Relaxed crystal structures

K2ZnSnSe4 (I-42m), relaxed in r2SCAN+rVV10:
{"group": "I-42m", "cell": {"a": 8.003, "c": 6.668}, "sites": [["K", "4c", 0, 0.5, 0], ["Zn", "2a", 0, 0, 0], ["Sn", "2b", 0, 0, 0.5], ["Se", "8i", 0.168, 0.168, 0.246]]}

CsSnBSe3 (Cc), relaxed in r2SCAN+rVV10:
{"group": "Cc", "cell": {"a": 7.279, "b": 13.054, "c": 7.561, "beta": 99.44}, "sites": [["Cs", "4a", 0, 0.1724, 0], ["Sn", "4a", 0.0122, 0.4539, 0.7496], ["B", "4a", 0.0083, 0.1628, 0.4918], ["Se", "4a", 0.0096, 0.3126, 0.4723], ["Se", "4a", 0.214, 0.0747, 0.4504], ["Se", "4a", 0.2828, 0.4053, 0.0495]]}

CsSnBSe3 (P-1), relaxed in r2SCAN+rVV10:
{"group": "P-1", "cell": {"a": 9.28, "b": 7.673, "c": 8.629, "alpha": 120.76, "beta": 124.88, "gamma": 50.23}, "sites": [["Cs", "2i", 0.388, 0.4582, 0.6679], ["Sn", "2i", 0.0152, 0.2097, 0.7833], ["B", "2i", 0.1172, 0.1768, 0.1834], ["Se", "2i", 0.8595, 0.4365, 0.0612], ["Se", "2i", 0.3306, 1.0212, 0.0876], ["Se", "2i", 0.1505, 0.105, 0.3892]]}

CsSnBSe3 (P-1), relaxed in r2SCAN:
{"group": "P-1", "cell": {"a": 9.555, "b": 7.77, "c": 8.965, "alpha": 119.96, "beta": 125.18, "gamma": 50.07}, "sites": [["Cs", "2i", 0.3792, 0.454, 0.6739], ["Sn", "2i", 0.0002, 0.2177, 0.7885], ["B", "2i", 0.111, 0.1749, 0.1744], ["Se", "2i", 0.8596, 0.4386, 0.0596], ["Se", "2i", 0.3141, 0.0184, 0.0774], ["Se", "2i", 0.1509, 0.0967, 0.3745]]}

CsSnVSe4 (P21), relaxed in PBE:
{"group": "P2_1", "cell": {"a": 7.102, "b": 7.401, "c": 9.725, "beta": 107.07}, "sites": [["Cs", "2a", 0.2763, 0.75, 0.071], ["Sn", "2a", 0.2716, 0.6453, 0.5566], ["V", "2a", 0.1931, 0.2592, 0.3198], ["Se", "2a", 0.9995, 0.0078, 0.2907], ["Se", "2a", 0.9975, 0.5075, 0.2821], ["Se", "2a", 0.3941, 0.2817, 0.5556], ["Se", "2a", 0.4006, 0.243, 0.1785]]}

CsTlSnSe3 (P-1), relaxed in r2SCAN+rVV10:
{"group": "P-1", "cell": {"a": 11.048, "b": 7.505, "c": 8.532, "alpha": 57.55, "beta": 57.95, "gamma": 53.4}, "sites": [["Cs", "2i", 0.9047, 0.4395, 0.3411], ["Tl", "2i", 0.5247, 0.606, 0.2056], ["Sn", "2i", 0.1696, 0.8612, 0.0618], ["Se", "2i", 0.2677, 0.0841, 0.0625], ["Se", "2i", 0.3066, 0.4284, 0.2046], ["Se", "2i", 0.8674, 1.0109, 0.2648]]}

CsNaSnSe3 (Cmcm), relaxed in r2SCAN+rVV10:
{"group": "Cmcm", "cell": {"a": 4.171, "b": 16.314, "c": 11.405}, "sites": [["Cs", "4c", 0, 0.7336, 0.25], ["Na", "4a", 0, 0, 0], ["Sn", "4c", 0, 0.4487, 0.25], ["Se", "8f", 0, 0.3719, 0.0644], ["Se", "4c", 0, 0.0507, 0.25]]}

CsTlSnSe3 (Cmc21), relaxed in r2SCAN+rVV10:
{"group": "Cmc2_1", "cell": {"a": 4.197, "b": 15.341, "c": 12.612}, "sites": [["Cs", "4a", 0, 0.7266, 0.25], ["Tl", "4a", 0, 1.0532, 0.102], ["Sn", "4a", 0, 0.447, 0.3402], ["Se", "4a", 0, 0.407, 0.1487], ["Se", "4a", 0, 0.3198, 0.459], ["Se", "4a", 0, 0.0483, 0.3883]]}

CsAlSnSe3 (Cmc21), relaxed in PBE:
{"group": "Cmc2_1", "cell": {"a": 4.167, "b": 16.042, "c": 11.985}, "sites": [["Cs", "4a", 0, 0.7371, 0.25], ["Sn", "4a", 0, 0.9689, 0.9366], ["Al", "4a", 0, 0.4567, 0.1866], ["Se", "4a", 0, 0.3536, 0.0478], ["Se", "4a", 0, 0.4087, 0.3741], ["Se", "4a", 0, 0.0447, 0.1495]]}
